Relaxed structures: Fm-3m NbN(100) on I4/mmm Gd2BiO2(001)

8 cells of NbN(100) on 5 of Gd2BiO2(001), with [010] along [2-10]; the film is strained by −1.5% and −1.5% in the plane and +0.8% along its normal. The learned potential PET-MAD placed the film on the substrate, for up to three pairs of terminations. DFT then relaxed up to 6 Å on each side of the interface, with the rest of the substrate held and the rest of the film rigid, and the same atoms of each slab alone.

The interface (10 Bi, 20 Gd, 48 N, 48 Nb and 20 O atoms), relaxed in r2SCAN+rVV10:
146
Lattice="3.8821 7.7642 0 -7.7642 3.8821 0 0 0 38.4" pbc="T T F"
Bi -3.891 3.882 6.677
Bi -0.009 3.882 6.677
Bi -3.891 7.764 6.677
Bi -0.009 7.764 6.677
Bi 3.873 7.764 6.677
Gd -1.952 1.942 9.14
Gd -5.835 5.824 9.14
Gd -1.952 5.824 9.14
Gd 1.93 5.824 9.14
Gd -1.952 9.706 9.14
O -0.009 1.942 10.245
O -5.832 3.883 10.244
O -1.95 3.883 10.244
O 1.932 3.883 10.244
O -3.891 5.825 10.245
O -0.009 5.825 10.245
O -1.95 7.765 10.244
O 1.932 7.765 10.244
O -3.891 9.707 10.245
O -0.009 9.707 10.245
Gd -3.893 3.885 11.323
Gd -0.011 3.885 11.323
Gd -3.893 7.767 11.323
Gd -0.011 7.767 11.323
Gd 3.871 7.767 11.323
Bi -1.941 1.941 13.524
Bi -5.823 5.823 13.524
Bi -1.941 5.823 13.524
Bi 1.941 5.823 13.524
Bi -1.941 9.705 13.524
Gd -7.743 3.88 15.666
Gd -0.02 3.889 15.662
Gd -3.886 7.745 15.666
Gd 0.004 7.786 15.663
Gd -3.885 3.887 15.756
O -0.002 1.944 16.806
O 1.925 3.905 16.848
O 0.02 5.84 16.847
O 1.956 7.749 16.849
O -1.94 7.764 16.808
O -5.835 3.898 16.925
O -1.932 3.874 16.922
O -3.872 5.837 16.928
O -3.9 9.691 16.85
O -0.013 9.698 16.92
Gd -1.918 1.874 17.927
Gd -1.865 5.847 17.927
Gd -5.854 5.902 17.925
Gd -2.012 9.677 17.926
Gd 1.941 5.83 17.966
N 0 1.993 20.06
N -1.944 7.83 20.063
N -1.024 4.974 20.302
N -4.918 6.802 20.298
N 1.029 8.844 20.299
N -2.863 10.674 20.3
N 1.937 5.878 20.461
N -3.882 3.945 20.565
Nb 0.883 3.851 20.738
Nb -0.087 6.942 20.735
Nb 2.996 7.9 20.741
Nb -3.803 8.711 20.744
Nb -1.896 3.028 20.843
Nb -2.979 5.937 20.848
Nb -5.873 4.851 20.854
Nb -0.915 9.726 20.85
Nb -0.001 1.997 22.737
Nb -0.95 4.928 22.732
Nb 1.94 5.884 22.681
Nb -4.864 6.864 22.744
Nb -1.945 7.826 22.737
Nb 0.99 8.778 22.738
Nb -2.918 10.719 22.751
N -1.928 2.96 22.936
Nb -3.873 3.942 22.863
N 0.976 3.945 22.869
N -5.829 4.923 22.945
N -2.895 5.891 22.94
N 0.004 6.852 22.866
N 2.911 7.815 22.872
N -3.89 8.8 22.876
N -0.976 9.754 22.941
N -0.015 1.983 24.933
N 1.906 5.882 24.918
N -1.976 7.843 24.933
N -0.961 4.907 24.977
N -4.836 6.855 24.989
N 0.973 8.795 24.981
N -2.904 10.743 24.995
N -3.88 3.945 25.116
Nb -1.866 2.945 25.213
Nb 0.965 3.921 25.233
Nb -5.899 4.965 25.219
Nb -2.86 5.951 25.215
Nb -0.038 6.87 25.235
Nb 2.898 7.803 25.235
Nb -3.921 8.815 25.236
Nb -0.995 9.685 25.216
Nb 0.059 1.994 27.331
N -1.882 2.965 27.331
Nb -3.823 3.935 27.331
N 1.03 3.935 27.331
N -5.764 4.906 27.331
Nb -0.911 4.906 27.331
N -2.853 5.876 27.331
Nb 2 5.876 27.331
Nb -4.794 6.847 27.331
N 0.059 6.847 27.331
Nb -1.882 7.817 27.331
N 2.971 7.817 27.331
N -3.823 8.788 27.331
Nb 1.03 8.788 27.331
N -0.911 9.759 27.331
Nb -2.853 10.729 27.331
N 0.06 1.992 29.501
N -3.822 3.933 29.501
N -0.91 4.904 29.501
N 2.001 5.875 29.501
N -4.792 6.845 29.501
N -1.881 7.816 29.501
N 1.031 8.786 29.501
N -2.851 10.727 29.501
Nb -1.881 2.963 29.704
Nb 1.031 3.933 29.704
Nb -5.763 4.904 29.704
Nb -2.851 5.874 29.704
Nb 0.06 6.845 29.704
Nb 2.972 7.815 29.704
Nb -3.822 8.786 29.704
Nb -0.91 9.756 29.704
Nb 0.07 1.989 31.633
Nb -3.812 3.93 31.633
Nb -0.901 4.9 31.633
Nb 2.011 5.871 31.633
Nb -4.783 6.841 31.633
Nb -1.871 7.812 31.633
Nb 1.04 8.782 31.633
Nb -2.842 10.723 31.633
N -1.87 2.96 31.922
N 1.042 3.93 31.922
N -5.752 4.901 31.922
N -2.84 5.872 31.922
N 0.071 6.842 31.922
N 2.983 7.813 31.922
N -3.811 8.783 31.922
N -0.899 9.754 31.922

The strained slab of Fm-3m NbN(100) alone (48 N and 48 Nb atoms), relaxed in r2SCAN+rVV10:
96
Lattice="3.8821 7.7642 0 -7.7642 3.8821 0 0 0 25.6" pbc="T T F"
N 0.115 2.096 7.051
N -3.768 4.037 7.051
N -0.865 4.991 7.051
N 2.056 5.978 7.051
N -4.747 6.932 7.051
N -1.826 7.919 7.05
N 1.076 8.873 7.051
N -2.806 10.814 7.051
Nb -1.842 3.037 7.425
Nb 1.09 4.051 7.425
Nb -5.725 4.979 7.425
Nb -2.792 5.992 7.425
Nb 0.098 6.919 7.425
Nb 3.031 7.933 7.425
Nb -3.783 8.86 7.425
Nb -0.852 9.874 7.425
Nb 0.068 2.009 9.373
Nb -3.814 3.95 9.373
Nb -0.818 5.078 9.373
Nb 2.009 5.891 9.373
Nb -4.7 7.019 9.373
Nb -1.874 7.832 9.373
Nb 1.123 8.96 9.373
Nb -2.759 10.902 9.372
N -1.793 3.14 9.528
N 1.043 3.947 9.528
N -5.675 5.081 9.528
N -2.839 5.888 9.528
N 0.148 7.022 9.528
N 2.984 7.829 9.528
N -3.734 8.963 9.528
N -0.898 9.77 9.528
N 0.065 1.993 11.627
N -3.818 3.934 11.627
N -0.803 5.087 11.627
N 2.006 5.875 11.627
N -4.684 7.03 11.627
N -1.876 7.815 11.627
N 1.137 8.97 11.627
N -2.744 10.912 11.626
Nb -1.779 3.159 11.77
Nb 1.042 3.921 11.769
Nb -5.66 5.101 11.77
Nb -2.841 5.862 11.77
Nb 0.162 7.041 11.77
Nb 2.983 7.804 11.77
Nb -3.718 8.982 11.77
Nb -0.901 9.745 11.77
Nb 0.121 2.082 13.903
N -1.82 3.053 13.903
Nb -3.761 4.023 13.903
N 1.092 4.023 13.903
N -5.702 4.993 13.903
Nb -0.849 4.993 13.903
N -2.791 5.964 13.903
Nb 2.062 5.964 13.903
Nb -4.732 6.935 13.903
N 0.121 6.935 13.903
Nb -1.82 7.905 13.903
N 3.033 7.905 13.903
N -3.761 8.876 13.903
Nb 1.092 8.876 13.903
N -0.849 9.846 13.903
Nb -2.791 10.817 13.903
N 0.122 2.08 16.073
N -3.76 4.021 16.073
N -0.848 4.992 16.073
N 2.063 5.962 16.073
N -4.73 6.933 16.073
N -1.819 7.903 16.073
N 1.093 8.874 16.073
N -2.789 10.815 16.073
Nb -1.819 3.05 16.277
Nb 1.093 4.021 16.277
Nb -5.701 4.992 16.277
Nb -2.789 5.962 16.277
Nb 0.122 6.933 16.277
Nb 3.034 7.903 16.277
Nb -3.76 8.874 16.277
Nb -0.848 9.844 16.277
Nb 0.132 2.076 18.206
Nb -3.75 4.017 18.206
Nb -0.839 4.988 18.206
Nb 2.073 5.958 18.206
Nb -4.721 6.929 18.206
Nb -1.809 7.899 18.206
Nb 1.102 8.87 18.206
Nb -2.78 10.811 18.206
N -1.808 3.048 18.495
N 1.104 4.018 18.495
N -5.69 4.989 18.495
N -2.778 5.959 18.495
N 0.133 6.93 18.495
N 3.045 7.9 18.495
N -3.749 8.871 18.495
N -0.837 9.841 18.495

The interface (10 Bi, 20 Gd, 48 N, 48 Nb and 20 O atoms), relaxed in r2SCAN+rVV10:
146
Lattice="3.8821 7.7642 0 -7.7642 3.8821 0 0 0 38.4" pbc="T T F"
Gd -1.943 1.944 6.633
Gd -5.825 5.826 6.633
Gd -1.943 5.826 6.633
Gd 1.939 5.826 6.633
Gd -1.943 9.708 6.633
O -3.884 1.944 7.584
O -0.002 1.944 7.584
O -5.825 3.884 7.587
O -1.942 3.884 7.587
O 1.94 3.884 7.587
O -3.884 5.827 7.584
O -0.002 5.827 7.584
O -1.942 7.766 7.587
O 1.94 7.766 7.587
O -3.884 9.709 7.584
Gd -0.004 0.002 8.807
Gd -3.886 3.884 8.807
Gd -0.004 3.884 8.807
Gd -3.886 7.766 8.807
Gd -0.004 7.766 8.807
Bi -1.941 1.941 10.857
Bi -5.823 5.823 10.857
Bi -1.941 5.823 10.857
Bi 1.941 5.823 10.857
Bi -1.941 9.705 10.857
Gd -0.007 0.031 13.037
Gd -3.879 7.737 13.023
Gd 0.011 7.757 13.033
Gd -3.858 3.903 13.059
Gd -0.014 3.87 13.083
O -3.858 1.949 14.137
O -5.823 3.913 14.148
O -1.933 7.74 14.15
O -3.893 9.701 14.091
O -3.862 5.825 14.223
O -0.012 5.825 14.202
O -5.817 7.736 14.161
O 1.939 7.779 14.187
O -0.002 1.939 14.251
O -1.935 3.895 14.255
Gd -1.95 9.709 15.216
Gd -1.965 1.933 15.343
Gd -5.807 5.823 15.337
Gd 1.958 5.807 15.262
Gd -1.93 5.85 15.354
Bi -4.097 3.676 17.634
Bi -3.798 7.913 17.557
Bi -0.08 8.315 17.593
Bi -3.909 11.005 17.615
Bi 0.466 3.999 17.714
N -1.479 6.541 20.224
N -7.286 4.716 20.287
N -4.404 5.666 20.254
N 1.496 7.463 20.317
Nb 0.434 5.633 20.537
Nb -6.327 6.536 20.546
Nb -5.333 3.759 20.564
Nb -2.504 4.702 20.604
Nb -3.371 7.488 20.553
Nb -0.431 8.395 20.555
N -2.402 9.488 20.623
Nb -4.3 10.588 20.558
Nb -1.5 1.635 20.659
N -3.395 2.666 20.691
N -0.525 3.648 20.727
N -5.344 8.531 20.68
Nb -4.327 5.599 22.526
Nb -1.484 6.577 22.514
Nb -7.275 4.554 22.561
Nb 1.462 7.603 22.573
N -5.287 3.689 22.741
N 0.472 5.718 22.695
N -6.281 6.454 22.69
N -1.38 1.77 22.767
Nb -3.387 2.615 22.849
N -2.389 4.6 22.759
N -3.418 7.575 22.761
Nb -5.463 8.455 22.83
N -0.529 8.481 22.762
Nb -2.422 9.555 22.803
N -4.426 10.397 22.782
Nb -0.351 3.724 22.859
N 0.412 0.886 24.841
N -4.462 5.524 24.821
N -1.361 6.648 24.823
Nb 0.463 5.558 24.938
Nb -6.281 6.615 24.935
N 1.534 7.4 24.862
Nb -1.625 1.657 24.977
N -3.465 2.865 25.017
Nb -5.525 3.611 24.969
N -0.567 3.613 25.025
Nb -2.468 4.792 25.018
Nb -3.359 7.385 25.017
N -5.253 8.563 25.014
Nb -0.298 8.561 24.964
N -2.352 9.305 24.988
Nb -4.186 10.51 24.981
N -1.447 1.721 27.139
Nb -3.388 2.692 27.139
N -5.329 3.662 27.139
Nb -0.477 3.662 27.139
Nb -7.27 4.633 27.139
N -2.418 4.633 27.139
Nb -4.359 5.603 27.139
N 0.494 5.603 27.139
N -6.3 6.574 27.139
Nb -1.447 6.574 27.139
N -3.388 7.544 27.139
Nb 1.464 7.544 27.139
Nb -5.329 8.515 27.139
N -0.477 8.515 27.139
Nb -2.418 9.485 27.139
N -4.359 10.456 27.139
N -3.387 2.69 29.308
N -0.475 3.66 29.308
N -7.269 4.631 29.308
N -4.358 5.601 29.308
N -1.446 6.572 29.308
N 1.465 7.542 29.308
N -5.328 8.513 29.308
N -2.417 9.483 29.308
Nb -1.446 1.719 29.512
Nb -5.328 3.66 29.512
Nb -2.417 4.631 29.512
Nb 0.495 5.601 29.512
Nb -6.299 6.572 29.512
Nb -3.387 7.542 29.512
Nb -0.476 8.513 29.512
Nb -4.358 10.454 29.512
Nb -3.378 2.686 31.441
Nb -0.466 3.656 31.441
Nb -7.26 4.627 31.441
Nb -4.348 5.597 31.441
Nb -1.436 6.568 31.441
Nb 1.475 7.538 31.441
Nb -5.319 8.509 31.441
Nb -2.407 9.479 31.441
N -1.435 1.716 31.73
N -5.317 3.657 31.73
N -2.406 4.628 31.73
N 0.506 5.598 31.73
N -6.288 6.569 31.73
N -3.376 7.539 31.73
N -0.465 8.51 31.73
N -4.347 10.451 31.73
